Relaxed structures: amorphous In53Zn37Ge10 oxide

A learned potential made each cell by melting and quenching, and DFT then relaxed it at 0 K.

A cell of the glass, with its volume free (Ge4In22O56Zn15), relaxed in r2SCAN+rVV10:
97
Lattice="10.7387 0 0 0 10.7387 0 0 0 10.7387" pbc="T T T"
O 7.705 1.965 0.108
O 0.475 6.796 0.092
In 5.227 8.498 0.271
Zn 3.475 0.153 0.378
In 1.242 2.809 0.457
O 3.676 7.007 0.794
O 1.594 4.668 1.129
O 6.243 6.506 1.106
O 4.957 1.377 1.227
In 6.907 0.388 1.302
Ge 4.733 5.472 1.294
O 2.237 1.214 1.378
O 10.33 1.94 1.362
O 8.969 4.351 1.434
O 0.729 8.798 1.522
O 5.973 4.044 1.706
In 0.449 0.064 1.79
In 10.625 5.733 1.9
O 6.577 9.113 1.859
O 8.995 10.601 1.915
O 3.735 9.71 2.021
In 2.576 7.985 2.352
O 8.972 6.891 2.53
In 7.497 5.394 2.566
In 9.021 2.43 2.909
O 3.951 5.333 2.876
In 8.625 8.848 2.894
Zn 5.446 2.666 2.959
In 3.332 0.734 3.225
O 7.001 1.485 3.236
O 1.279 6.709 3.303
Zn 5.407 9.064 3.345
O 0.277 4.127 3.533
Zn 2.12 4.8 3.455
O 1.36 0.164 3.774
O 3.78 2.616 3.899
O 8.308 3.995 4.088
O 3.989 7.984 4.056
O 6.577 6.137 4.299
O 7.272 9.121 4.53
O 10.213 9.053 4.478
O 9.47 1.138 4.623
O 4.794 10.622 4.564
In 4.559 6.095 4.805
Ge 0.017 10.691 4.893
Zn 0.852 7.701 4.956
In 6.795 0.37 5.191
In 10.023 4.626 5.278
O 2.79 5.203 5.373
Zn 7.048 4.413 5.47
Zn 3.409 3.367 5.639
In 7.415 7.461 5.847
In 4.098 9.135 5.961
O 5.261 4.103 6.131
O 0.204 6.29 6.166
O 7.393 2.041 6.292
O 2.238 8.141 6.3
O 8.336 5.604 6.415
O 5.34 7.337 6.445
O 0.299 0.205 6.589
Zn 9.279 1.57 6.768
O 2.045 2.768 6.822
O 10.17 3.288 6.914
Zn 2.104 6.164 6.927
O 6.123 10.043 7.06
O 8.754 8.253 7.321
O 3.279 10.363 7.458
In 6.054 2.854 7.595
Zn 10.276 9.604 7.693
Zn 2.831 1.388 7.906
In 9.855 6.457 7.939
Ge 0.805 3.311 8.105
O 8.897 0.25 8.281
Zn 5.027 6.811 8.27
Zn 2.414 8.76 8.358
O 1.039 5.051 8.472
O 3.166 6.777 8.539
In 7.506 9.376 8.632
Zn 4.938 10.574 8.638
O 0.492 8.278 8.736
O 4.708 1.827 8.768
O 6.617 3.952 9.225
O 1.907 2.414 9.289
O 6.318 7.655 9.335
O 10.221 2.884 9.5
O 8.859 5.803 9.559
O 3.667 9.468 9.885
O 6.31 10.269 10.119
In 9.435 0.973 10.172
In 8.494 3.904 10.18
In 2.259 5.814 10.171
O 0.276 10.384 10.328
O 8.924 8.583 10.422
Zn 7.766 6.982 10.546
Ge 10.724 8.529 10.54
In 5.397 2.871 10.566
O 4.075 4.564 10.635

A cell of the glass, with its volume free (Ge4In22O57Zn16), relaxed in r2SCAN+rVV10:
99
Lattice="10.8524 0 0 0 10.8524 0 0 0 10.8524" pbc="T T T"
In 2.195 5.292 0.102
O 6.187 6.764 0.104
In 4.832 3.223 0.154
O 2.815 7.269 0.238
O 8.424 1.533 0.521
In 7.726 5.384 0.515
Zn 9.573 7.914 0.562
O 4.861 1.219 0.922
O 2.718 3.292 0.867
In 1.907 8.892 1.09
In 9.547 10.718 1.159
O 8.075 9.21 1.308
O 5.09 9.296 1.303
O 6.46 3.902 1.386
O 9.299 3.968 1.514
In 4.528 7.271 1.533
O 10.813 9.052 1.554
O 8.878 6.6 1.854
O 4.101 5.274 2.063
O 1.202 5.578 2.062
In 7.991 2.544 2.364
Zn 10.189 5.286 2.591
In 5.488 10.85 2.681
O 9.842 1.097 2.847
In 2.575 4.092 2.849
O 2.737 8.245 2.925
O 6.045 7.024 2.976
In 7.889 8.138 3.102
In 5.761 4.892 3.262
O 6.866 1.272 3.532
O 3.586 0.211 3.68
Zn 1.65 6.721 3.683
O 7.496 3.923 3.991
O 1.818 2.588 4.055
O 4.585 2.96 4.093
O 6.403 9.465 4.16
O 9.27 9.463 4.245
Ge 10.014 0.201 4.339
Ge 3.326 1.776 4.48
O 10.425 4.97 4.458
O 2.611 5.285 4.629
In 2.377 9.49 4.577
O 0.827 0.012 4.922
O 8.202 7.122 4.927
In 5.518 7.714 5.015
O 5.563 5.671 5.225
O 0.991 7.818 5.249
In 6.506 2.495 5.33
In 8.592 5.138 5.407
Zn 0.99 4.249 5.511
O 9.046 0.923 5.63
Zn 9.916 7.974 5.572
O 3.657 8.533 5.902
In 7.53 10.181 5.938
O 3.156 1.373 6.176
In 3.977 4.909 6.304
Zn 1.244 1.211 6.444
O 6.23 0.833 6.57
O 7.938 3.561 6.653
O 6.405 8.53 6.784
Zn 9.407 2.384 6.897
O 0.412 2.879 6.882
O 5.217 3.41 6.88
In 2.124 7.159 6.97
O 1.945 5.045 7.127
O 9.476 6.158 7.113
O 9.077 9.024 7.094
Zn 4.749 9.011 7.62
O 4.061 6.573 7.655
In 4.585 1.653 7.816
In 7.852 7.374 7.776
O 0.792 0.149 8.001
Zn 6.859 3.958 8.266
Zn 1.651 3.563 8.362
O 6.505 5.906 8.427
O 3.949 10.582 8.401
O 1.302 8.224 8.511
Zn 10.3 8.649 8.571
O 9.168 1.687 8.733
Zn 2.199 9.886 8.825
Zn 9.97 5.568 8.863
O 3.001 2.406 9.088
Ge 10.486 0.616 9.194
Ge 5.007 6.482 9.246
O 6.015 2.501 9.346
O 4.869 8.245 9.435
O 8.475 4.42 9.645
O 9.187 7.297 9.629
O 6.649 10.262 9.681
Zn 7.368 1.147 9.758
O 0.542 4.548 9.785
O 4.164 5.073 9.985
O 9.884 10.032 9.954
In 4.675 10.449 10.419
O 0.327 1.514 10.583
In 9.821 3.115 10.567
O 2.493 10.474 10.746
Zn 2.303 1.623 10.763
Zn 6.762 8.683 10.785

A cell of the glass, with its volume free (Ge4In22O56Zn15), relaxed in r2SCAN+rVV10:
97
Lattice="10.8349 0 0 0 10.8349 0 0 0 10.8349" pbc="T T T"
In 8.084 0.117 0.141
Zn 4.344 10.527 0.21
O 3.606 8.646 0.269
O 0.556 9.049 0.294
O 5.334 6.482 0.402
O 9.948 1.251 0.544
O 7.15 3.811 0.481
Zn 1.073 7.19 0.523
In 9.236 7.959 0.636
O 1.798 2.439 0.672
Zn 7.129 5.691 0.757
O 2.318 5.712 0.957
Zn 0.061 10.486 1.619
O 4.119 3.372 1.678
In 3.859 6.964 1.731
O 9.025 9.699 1.726
O 7.362 1.216 1.865
O 4.145 0.232 2.015
Zn 2.448 1.178 2.1
In 9.075 2.593 2.058
In 6.035 2.922 2.148
In 1.862 3.997 2.215
O 10.528 4.049 2.217
O 7.996 6.744 2.197
O 10.831 7.001 2.326
Zn 9.472 5.565 2.694
O 2.517 8.029 2.945
O 6.446 9.618 3.044
O 1.375 10.677 3.055
O 5.094 6.534 3.298
O 9.886 1.157 3.364
O 7.592 3.504 3.442
Ge 5.128 10.74 3.433
In 8.284 10.666 3.422
Ge 1.247 6.934 3.515
O 2.226 2.453 3.662
O 2.15 5.447 3.849
In 6.848 7.592 3.777
O 5.351 1.584 4.02
In 0.648 1.365 4.603
In 2.312 9.447 4.588
O 9.534 5.826 4.651
O 4.366 9.801 4.668
Zn 3.746 2.548 4.826
O 8.379 8.812 4.861
In 4.104 5.927 5.044
O 0.779 7.802 4.986
O 7.861 0.826 5.24
In 6.902 2.691 5.343
O 5.046 3.998 5.333
O 0.115 3.134 5.682
O 6.048 7.006 5.74
Ge 9.842 4.482 5.751
O 1.527 0.02 5.909
In 9.717 7.611 5.933
O 3.255 7.813 5.91
Zn 7.726 10.178 6.249
O 8.24 4.083 6.36
O 2.967 2.433 6.722
In 5.015 8.688 6.666
O 2.983 5.258 6.791
Zn 7.122 5.753 6.775
O 0.075 5.459 6.871
Zn 1.542 3.804 7.029
In 1.726 7.009 7.077
O 4.468 10.583 7.248
O 6.119 2.322 7.383
In 4.514 3.715 7.455
O 8.622 6.712 7.539
O 0.062 8.229 7.572
O 6.862 9.37 7.629
In 2.613 0.579 7.721
O 6.244 4.91 8.264
In 5.865 0.45 8.555
Zn 8.077 8.204 8.634
O 2.35 9.418 8.571
O 0.77 0.826 8.743
O 4.761 7.697 8.698
In 10.02 5.489 8.821
O 1.045 4.035 8.954
In 0.237 9.671 9.124
In 7.333 3.299 9.157
O 2.14 6.845 9.237
O 9.331 3.623 9.28
O 7.533 1.29 9.393
Ge 3.23 8.223 9.445
O 3.989 4.121 9.474
Zn 5.086 5.759 9.502
O 4.021 1.059 9.68
O 9.059 9.475 9.709
In 0.163 2.394 9.972
Zn 2.331 4.994 9.954
O 7.654 7.151 10.267
Zn 6.02 8.176 10.462
O 6.145 10.036 10.47
O 10.316 6.417 10.569
Zn 3.697 2.64 10.751

A cell of the glass, with its volume free (Ge5In22O58Zn15), relaxed in r2SCAN+rVV10:
100
Lattice="10.7902 0 0 0 10.7902 0 0 0 10.7902" pbc="T T T"
O 2.009 1.831 0.338
In 8.537 3.674 0.316
O 10.282 10.472 0.362
Ge 5.873 1.091 0.461
O 5.791 7.321 0.465
In 1.198 9.237 0.597
Zn 2.833 6.152 0.704
O 10.194 2.457 0.876
Zn 5.676 5.407 0.942
Zn 4.182 9.185 0.942
Zn 10.052 6.467 0.978
O 7.232 0.689 1.483
O 1.123 5.806 1.56
O 4.881 1.955 1.712
O 2.657 10.247 1.749
O 6.961 4.19 1.759
In 7.411 9.225 1.77
O 9.526 4.808 1.934
Zn 0.457 3.932 2.063
O 8.589 7.467 2.094
In 9.707 0.807 2.156
In 2.776 1.547 2.237
O 4.122 5.806 2.187
O 5.427 9.2 2.447
O 0.534 8.59 2.515
O 2.011 3.319 3.043
Zn 1.578 6.992 2.98
In 6.441 2.628 3.116
O 8.549 2.093 3.305
In 8.141 5.522 3.273
O 8.631 10.061 3.286
O 0.658 0.896 3.369
In 4.966 7.476 3.721
O 2.999 8.228 3.837
In 9.716 8.293 3.844
In 1.762 9.957 3.788
Zn 4.835 10.483 3.806
In 3.268 4.675 4.049
O 3.28 0.744 4.245
O 6.617 6.431 4.229
O 5.073 3.666 4.448
O 6.037 1.104 4.572
O 1.575 5.881 4.578
O 9.481 6.413 4.729
O 7.689 3.93 4.807
Zn 1.329 2.137 4.905
Ge 8.905 2.662 4.929
O 10.521 3.288 5.071
O 5.593 9.183 5.137
O 0.691 8.805 5.234
In 7.454 10.467 5.198
O 4.165 6.235 5.32
Zn 10.771 5.178 5.404
O 8.748 8.939 5.692
In 4.576 2.135 5.848
In 2.388 7.461 5.785
O 2.721 3.251 5.886
In 6 5.15 5.887
O 8.723 1.299 6.043
O 1.114 0.549 6.353
Zn 8.718 7.158 6.539
In 10.341 9.881 6.686
O 7.655 5.673 7.005
O 3.003 9.141 7.07
In 5.113 9.62 7.104
O 0.319 5.039 7.305
O 6.951 10.418 7.346
O 3.971 0.742 7.357
O 6.2 2.655 7.356
Ge 2.362 10.778 7.426
O 4.682 4.686 7.634
In 2.529 4.402 7.683
O 2.302 6.654 7.687
O 10.185 8.018 7.785
In 7.761 1.333 8.119
Zn 10.211 3.771 8.349
O 9.643 0.026 8.462
O 1.114 2.832 8.729
O 5.144 8.228 8.655
Ge 5.471 3.488 8.809
Zn 7.866 5.532 8.861
In 0.441 6.482 8.858
Zn 3.319 7.658 8.917
O 7.87 7.464 9.078
O 1.847 10.713 9.12
O 9.007 2.596 9.196
O 3.902 2.91 9.411
In 9.272 9.051 9.545
O 2.184 5.314 9.811
Ge 6.437 8.082 9.834
Zn 3.355 1.068 9.857
In 0.089 1.326 9.855
O 6.462 2.033 9.885
O 6.407 4.649 9.862
O 9.566 5.216 9.855
Zn 2.128 3.528 10.35
O 10.732 7.792 10.46
O 7.338 9.512 10.462
O 4.763 10.691 10.549
O 2.896 8.048 10.766

A cell of the glass, with its volume free (Ge4In22O57Zn16), relaxed in r2SCAN+rVV10:
99
Lattice="10.8605 0 0 0 10.8605 0 0 0 10.8605" pbc="T T T"
Zn 6.302 8.055 0.123
Zn 2.681 2.228 0.242
Zn 3.816 7.132 0.263
O 9.041 3.944 0.429
O 10.376 9.517 0.515
O 10.457 6.975 0.692
In 4.739 10.437 0.748
In 7.125 2.239 0.938
O 0.041 1.405 1.037
O 2.149 6.61 1.143
Ge 1.005 8.015 1.072
O 2.777 0.379 1.21
O 3.601 3.636 1.285
O 7.85 6.107 1.323
In 9.21 0.035 1.566
O 6.058 9.058 1.733
O 5.598 1.145 1.834
O 0.742 4.582 1.889
O 4.571 6.433 2.15
In 9.719 5.764 2.244
Zn 6.296 5.511 2.393
O 8.648 1.871 2.505
In 10.582 2.889 2.515
O 6.444 3.607 2.596
O 1.342 8.773 2.583
In 2.73 5.288 2.745
In 4.575 2.631 2.868
Zn 2.473 10.689 3.075
O 8.949 9.893 3.346
In 5.431 8.098 3.448
O 0.642 0.167 3.73
O 9.383 4.316 3.718
Zn 10.668 9.163 3.691
O 9.789 7.137 3.89
In 7.799 2.978 4.126
O 6.751 6.367 4.057
O 3.515 1.416 4.167
O 3.651 9.559 4.189
O 0.926 2.801 4.33
O 3.939 4.238 4.254
O 1.468 5.812 4.464
O 6.379 9.501 4.762
Ge 0.337 1.279 4.996
In 8.06 10.677 5.016
O 6.625 1.45 5.111
Ge 0.181 6.836 5.096
In 4.897 0.143 5.236
O 9.43 1.659 5.207
Zn 8.257 5.888 5.295
O 4.618 7.385 5.35
In 5.385 5.453 5.495
O 0.668 8.484 5.47
Zn 3.23 2.791 5.622
Zn 0.676 4.279 5.565
In 2.82 8.364 5.735
O 7.133 4.12 5.765
O 10.186 5.705 6.215
Zn 6.115 8.395 6.395
O 0.742 0.818 6.618
O 7.061 6.785 6.706
O 4.265 1.459 6.83
O 1.88 3.476 6.896
In 6.01 2.7 6.982
O 2.409 6.708 6.973
O 8.762 10.486 7.024
O 4.665 4.331 7.132
O 5.698 9.995 7.335
In 9.286 1.689 7.357
O 2.587 9.447 7.541
Zn 10.722 10.091 7.485
In 2.829 4.978 8.03
O 7.404 1.853 8.172
O 10.056 3.36 8.215
Zn 10.2 5.28 8.22
Zn 1.388 2.084 8.259
O 10.583 8.425 8.338
In 4.01 10.712 8.416
Zn 7.06 6.894 8.535
In 1.691 7.804 8.594
In 7.182 10.718 8.887
O 10.659 0.761 9.019
O 0.962 5.843 9.073
O 2.556 0.975 9.43
O 8.735 6.008 9.358
O 7.579 8.719 9.562
O 5.419 0.492 9.844
O 3.452 5.481 9.94
In 9.486 8.072 10.024
O 1.311 3.204 10.093
In 10.097 2.501 10.198
O 6.266 6.247 10.169
O 4.496 8.71 10.328
O 6.556 3.774 10.501
O 1.774 8.742 10.486
In 1.112 10.793 10.616
O 8.27 0.85 10.696
Zn 4.835 4.521 10.723
Ge 7.765 5.148 10.659
Zn 1.414 5.043 10.821

A cell of the glass, with its volume free (Ge4In22O56Zn15), relaxed in r2SCAN+rVV10:
97
Lattice="10.7264 0 0 0 10.7264 0 0 0 10.7264" pbc="T T T"
In 8.259 2.372 0.037
In 8.312 9.562 0.389
Zn 0.554 0.536 0.529
O 9.989 3.815 0.503
In 5.857 4.43 0.471
Ge 5.401 0.005 0.575
O 7.12 0.577 0.732
O 6.035 6.575 0.767
O 1.667 6.726 0.752
In 2.247 3.575 1.111
In 0.374 8.265 1.445
In 3.416 7.786 1.522
O 4.705 1.354 1.552
O 1.824 1.551 1.614
O 4.134 4.167 1.613
O 4.631 9.504 1.605
O 9.986 10.108 1.598
O 7.327 3.319 1.688
O 9.038 5.935 1.991
O 7.347 8.869 2.224
O 2.075 9.283 2.313
Zn 3.357 0.171 2.502
Zn 6.099 2.113 2.638
In 9.452 3.908 2.565
In 7.333 6.844 2.639
O 1.019 4.058 2.817
O 3.356 6.59 3.131
Zn 9.822 0.008 3.397
O 9.97 1.946 3.429
Zn 4.375 4.433 3.522
O 5.86 5.74 3.457
O 0.417 7.506 3.63
In 1.41 1.992 3.65
Ge 7.019 9.678 3.772
O 6.682 0.657 3.861
In 1.586 5.77 3.893
O 5.802 3.185 4.25
Zn 1.761 9.068 4.236
O 2.987 0.711 4.398
O 5.605 8.887 4.456
O 8.646 9.555 4.458
O 8.831 4.175 4.575
Zn 4.622 7.057 4.553
O 7.93 6.93 4.739
O 0.49 10.449 4.828
O 3.019 4.623 4.897
Zn 9.743 7.477 4.944
In 6.949 4.939 5.099
O 3.071 8.179 5.42
O 1.024 2.608 5.613
In 9.709 2.62 5.563
In 6.503 1.841 5.665
O 0.46 5.907 6.068
O 5.586 6.33 6.126
In 4.585 9.697 6.123
Zn 9.624 10.092 6.097
O 8.472 1.17 6.315
In 1.764 0.735 6.432
Zn 2.43 3.838 6.522
Zn 2.166 7.081 6.686
O 6.323 3.694 6.82
In 7.354 7.481 6.827
O 9.444 8.203 6.849
O 5.406 0.822 7.029
O 8.316 5.565 7.148
Ge 10.044 5.347 7.305
O 6.221 9.097 7.275
O 3.048 10.158 7.386
O 2.71 2.293 7.597
O 9.946 3.553 7.638
O 0.109 10.722 7.563
O 2.932 5.518 7.674
In 5.01 5.188 7.763
Zn 7.691 3.702 8.17
Zn 9.277 0.957 8.318
O 1.599 7.872 8.371
Zn 6.831 10.549 8.363
In 4.472 1.952 8.545
O 6.261 6.654 8.722
In 10.441 8.821 8.715
O 7.452 1.786 8.877
O 10.53 5.864 8.927
O 8.644 9.919 9.06
In 2.856 9.451 9.268
O 4.936 3.802 9.379
Zn 0.218 3.192 9.473
In 1.922 6.074 9.504
O 4.403 0.239 9.796
O 1.873 4.009 9.908
O 10.11 1.524 10.029
O 7.662 4.451 9.959
Ge 5.698 7.579 10.064
O 3.905 7.708 10.065
O 6.325 9.203 10.233
O 1.103 9.642 10.324
In 9.203 5.72 10.628
O 9.56 7.829 10.651
